Relaxed structures from a DFT study of anatase TiO2; (100) film at -2% biaxial strain

They can include metastable forms, forms that only their symmetry keeps from distorting, and reference structures, such as a clean host or a free molecule. Many lattices were held, and may come from another functional. Learned potentials proposed many of the starting structures, and made any amorphous part.

A crystal, started in the anatase structure (TiO2), relaxed in PBEsol while clamped as a (100) film:
{"group": "Imma", "cell": {"a": 3.694, "b": 3.833, "c": 9.362}, "sites": [["O", "4e", 0, 0.25, 0.335], ["O", "4e", 0, 0.25, 0.9147], ["Ti", "4e", 0, 0.25, 0.1211]]}

A crystal, started in the anatase structure (TiO2), relaxed in r2SCAN+rVV10 while clamped as a (100) film:
{"group": "Imma", "cell": {"a": 3.699, "b": 3.836, "c": 9.337}, "sites": [["O", "4e", 0, 0.25, 0.3355], ["O", "4e", 0, 0.25, 0.9144], ["Ti", "4e", 0, 0.25, 0.1214]]}

A crystal, started in the anatase structure (TiO2), relaxed in LDA while clamped as a (100) film:
{"group": "Imma", "cell": {"a": 3.667, "b": 3.803, "c": 9.272}, "sites": [["O", "4e", 0, 0.25, 0.3353], ["O", "4e", 0, 0.25, 0.9141], ["Ti", "4e", 0, 0.25, 0.1212]]}
